Relaxed crystal structures

Cu2HgSnS4 (I-42m), relaxed in r2SCANh:
{"group": "I-42m", "cell": {"a": 5.587, "c": 10.901}, "sites": [["Cu", "4d", 0, 0.5, 0.25], ["Hg", "2a", 0, 0, 0], ["Sn", "2b", 0, 0, 0.5], ["S", "8i", 0.2394, 0.2394, 0.3607]]}
